Relaxed surfaces of PbSnTe2 (P4/mmm)

Miller indices refer to the conventional cell with roughly a = 4.6 Å, c = 6.5 Å. A slab's termination, or an adsorbate's site, needn't be the most stable one. Unless it was free, the lattice is the bulk crystal's, which may come from another functional.

A (100) slab (6 Pb, 6 Sn and 12 Te atoms), relaxed in r2SCAN+rVV10:
24
Lattice="6.4141 0 0 0 9.0731 0 0 0 28.0297" pbc="T T F"
Te 0 2.268 7.212
Sn 3.207 2.268 7.592
Pb 0 0.161 9.418
Pb 0 4.375 9.418
Te 3.207 0.033 9.525
Te 3.207 4.504 9.525
Te 0 2.268 11.683
Sn 3.207 2.268 11.661
Te 0 6.805 11.771
Sn 3.207 6.805 11.876
Pb 0 0 14.015
Te 3.207 0 14.015
Pb 0 4.537 14.015
Te 3.207 4.537 14.015
Sn 3.207 2.268 16.153
Te 0 2.268 16.258
Te 0 6.805 16.347
Sn 3.207 6.805 16.369
Te 3.207 4.569 18.505
Te 3.207 9.04 18.505
Pb 0 4.698 18.611
Pb 0 8.912 18.611
Sn 3.207 6.805 20.437
Te 0 6.805 20.818
